Relaxed structures: P4/nmm LaOCl(001) on R-3m TlSbTe2(10-14)

5 cells of LaOCl(001) on 2 of TlSbTe2(10-14), with [2-10] along [1-210]; the film is strained by +1.5% and −2.9% in the plane and +1.1% along its normal. The learned potential PET-MAD placed the film on the substrate, for up to three pairs of terminations. DFT then relaxed up to 6 Å on each side of the interface, with the rest of the substrate held and the rest of the film rigid, and the same atoms of each slab alone.

The interface (30 Cl, 30 La, 30 O, 14 Sb, 28 Te and 14 Tl atoms), relaxed in r2SCAN+rVV10:
146
Lattice="8.8971 0 0 0 9.302 0 0 0 56" pbc="T T F"
Tl 4.444 5.963 7.188
Tl 8.893 5.963 7.188
Te 2.215 8.529 7.158
Te 6.664 8.529 7.158
Sb 4.447 1.208 7.44
Sb 8.896 1.208 7.44
Te 2.215 3.542 7.405
Te 6.663 3.542 7.405
Te 4.442 1.358 10.291
Te 8.89 1.358 10.291
Sb 2.216 3.582 10.322
Sb 6.665 3.582 10.322
Tl 2.221 8.142 10.442
Tl 6.67 8.142 10.442
Te 4.444 5.654 10.517
Te 8.892 5.654 10.517
Te 2.224 3.304 13.549
Te 6.673 3.304 13.549
Tl 0 0.792 13.672
Tl 4.449 0.792 13.672
Sb 0 5.443 13.672
Sb 4.449 5.443 13.672
Te 2.224 7.583 13.795
Te 6.673 7.583 13.795
Te 0 5.431 16.761
Te 4.449 5.431 16.761
Tl 2.224 2.92 16.884
Tl 6.673 2.92 16.884
Sb 2.224 7.571 16.884
Sb 6.673 7.571 16.884
Te 0 0.408 17.007
Te 4.449 0.408 17.007
Te 2.224 7.558 19.973
Te 6.673 7.558 19.973
Sb 0 0.396 20.096
Sb 4.449 0.396 20.096
Tl 0 5.047 20.096
Tl 4.449 5.047 20.096
Te 2.224 2.536 20.219
Te 6.673 2.536 20.219
Te 8.879 0.188 23.21
Te 4.429 0.179 23.262
Sb 2.221 2.262 23.423
Sb 6.679 2.252 23.391
Te 8.882 4.464 23.402
Tl 2.208 6.984 23.37
Tl 6.659 6.986 23.42
Te 4.434 4.467 23.486
Te 2.203 2.297 26.328
Te 6.657 2.3 26.292
Sb 4.559 4.457 26.328
Sb 0.062 4.577 26.254
Tl 0.011 9.057 26.541
Te 2.15 6.627 26.581
Tl 4.405 9.097 26.608
Te 6.668 6.498 26.693
Cl 2.304 0.765 29.647
Cl 0.493 4.485 29.628
Cl 5.789 2.71 29.68
Cl 4.112 6.42 29.701
Cl 7.657 8.431 29.663
La 3.181 3.628 31.047
La 6.734 5.492 31.013
La 1.415 7.357 31.021
La 8.518 1.77 31.054
La 4.962 9.215 31.063
O 2.287 5.488 32.249
O 8.522 6.423 32.234
O 6.74 0.848 32.291
O 4.064 1.769 32.272
O 1.402 2.698 32.273
O 7.625 3.639 32.255
O 4.962 4.563 32.273
O 5.863 7.353 32.259
O 3.181 8.275 32.28
O 0.52 9.209 32.267
La 2.289 0.837 33.504
La 5.85 2.708 33.499
La 0.507 4.568 33.482
La 4.074 6.418 33.487
La 7.638 8.276 33.49
Cl 8.52 1.77 34.834
Cl 3.182 3.63 34.834
Cl 6.741 5.491 34.834
Cl 1.403 7.351 34.834
Cl 4.961 9.211 34.834
Cl 2.294 0.842 36.654
Cl 5.853 2.702 36.654
Cl 0.514 4.562 36.654
Cl 4.073 6.423 36.654
Cl 7.632 8.283 36.654
La 8.52 1.773 37.997
La 3.182 3.633 37.997
La 6.741 5.494 37.997
La 1.403 7.354 37.997
La 4.962 9.214 37.997
O 6.74 0.841 39.233
O 4.071 1.772 39.219
O 1.402 2.702 39.233
O 7.63 3.632 39.219
O 4.961 4.562 39.233
O 2.292 5.493 39.219
O 8.52 6.423 39.233
O 5.851 7.353 39.219
O 3.182 8.283 39.233
O 0.512 9.214 39.219
La 2.293 0.843 40.454
La 5.852 2.704 40.454
La 0.514 4.564 40.454
La 4.072 6.425 40.454
La 7.631 8.285 40.454
Cl 8.52 1.77 41.799
Cl 3.182 3.63 41.799
Cl 6.741 5.491 41.799
Cl 1.403 7.351 41.799
Cl 4.961 9.211 41.799
Cl 2.294 0.842 43.619
Cl 5.853 2.702 43.619
Cl 0.514 4.562 43.619
Cl 4.073 6.423 43.619
Cl 7.632 8.283 43.619
La 8.525 1.773 44.977
La 3.186 3.634 44.977
La 6.745 5.494 44.977
La 1.407 7.355 44.977
La 4.966 9.215 44.977
O 6.747 0.841 46.206
O 4.076 1.771 46.197
O 1.409 2.701 46.206
O 7.635 3.631 46.197
O 4.968 4.561 46.206
O 2.297 5.491 46.197
O 8.526 6.422 46.206
O 5.856 7.352 46.197
O 3.188 8.282 46.206
O 0.517 9.212 46.197
La 2.297 0.843 47.428
La 5.856 2.703 47.428
La 0.518 4.564 47.428
La 4.077 6.424 47.428
La 7.636 8.284 47.428
Cl 8.522 1.767 48.854
Cl 3.184 3.627 48.854
Cl 6.743 5.488 48.854
Cl 1.405 7.348 48.854
Cl 4.964 9.209 48.854

The strained slab of P4/nmm LaOCl(001) alone (30 Cl, 30 La and 30 O atoms), relaxed in r2SCAN+rVV10:
90
Lattice="8.8971 0 0 0 9.302 0 0 0 33.6" pbc="T T F"
Cl 2.288 0.822 7.196
Cl 5.846 2.684 7.196
Cl 0.509 4.544 7.196
Cl 4.068 6.405 7.196
Cl 7.626 8.267 7.196
La 8.516 1.757 8.607
La 3.178 3.618 8.607
La 6.736 5.478 8.607
La 1.398 7.339 8.607
La 4.957 9.199 8.607
O 6.737 0.826 9.84
O 4.068 1.756 9.83
O 1.399 2.686 9.84
O 7.627 3.616 9.829
O 4.957 4.547 9.84
O 2.288 5.477 9.829
O 8.516 6.407 9.84
O 5.847 7.337 9.829
O 3.178 8.267 9.84
O 0.509 9.197 9.83
La 2.288 0.827 11.062
La 5.847 2.687 11.062
La 0.509 4.548 11.062
La 4.067 6.408 11.062
La 7.626 8.268 11.062
Cl 8.515 1.755 12.41
Cl 3.177 3.616 12.41
Cl 6.736 5.476 12.41
Cl 1.398 7.336 12.41
Cl 4.956 9.197 12.41
Cl 2.289 0.827 14.229
Cl 5.848 2.687 14.229
Cl 0.509 4.548 14.229
Cl 4.068 6.408 14.229
Cl 7.627 8.269 14.229
La 8.515 1.758 15.573
La 3.177 3.619 15.573
La 6.736 5.479 15.573
La 1.398 7.339 15.573
La 4.957 9.2 15.573
O 6.735 0.827 16.809
O 4.066 1.757 16.795
O 1.397 2.687 16.809
O 7.625 3.618 16.795
O 4.956 4.548 16.809
O 2.287 5.478 16.795
O 8.515 6.408 16.809
O 5.846 7.339 16.795
O 3.176 8.268 16.809
O 0.507 9.199 16.795
La 2.288 0.829 18.03
La 5.847 2.689 18.03
La 0.509 4.549 18.03
La 4.067 6.41 18.03
La 7.626 8.27 18.03
Cl 8.515 1.755 19.375
Cl 3.177 3.616 19.375
Cl 6.736 5.476 19.375
Cl 1.398 7.336 19.375
Cl 4.956 9.197 19.375
Cl 2.289 0.827 21.195
Cl 5.848 2.687 21.195
Cl 0.509 4.548 21.195
Cl 4.068 6.408 21.195
Cl 7.627 8.269 21.195
La 8.52 1.759 22.553
La 3.181 3.619 22.553
La 6.74 5.479 22.553
La 1.402 7.34 22.553
La 4.961 9.2 22.553
O 6.742 0.826 23.782
O 4.071 1.756 23.773
O 1.404 2.686 23.782
O 7.63 3.616 23.773
O 4.963 4.547 23.782
O 2.292 5.477 23.773
O 8.521 6.407 23.782
O 5.851 7.337 23.773
O 3.183 8.268 23.782
O 0.512 9.198 23.773
La 2.292 0.828 25.004
La 5.851 2.688 25.004
La 0.513 4.549 25.004
La 4.072 6.409 25.004
La 7.631 8.27 25.004
Cl 8.517 1.752 26.43
Cl 3.179 3.613 26.43
Cl 6.738 5.473 26.43
Cl 1.4 7.333 26.43
Cl 4.959 9.194 26.43
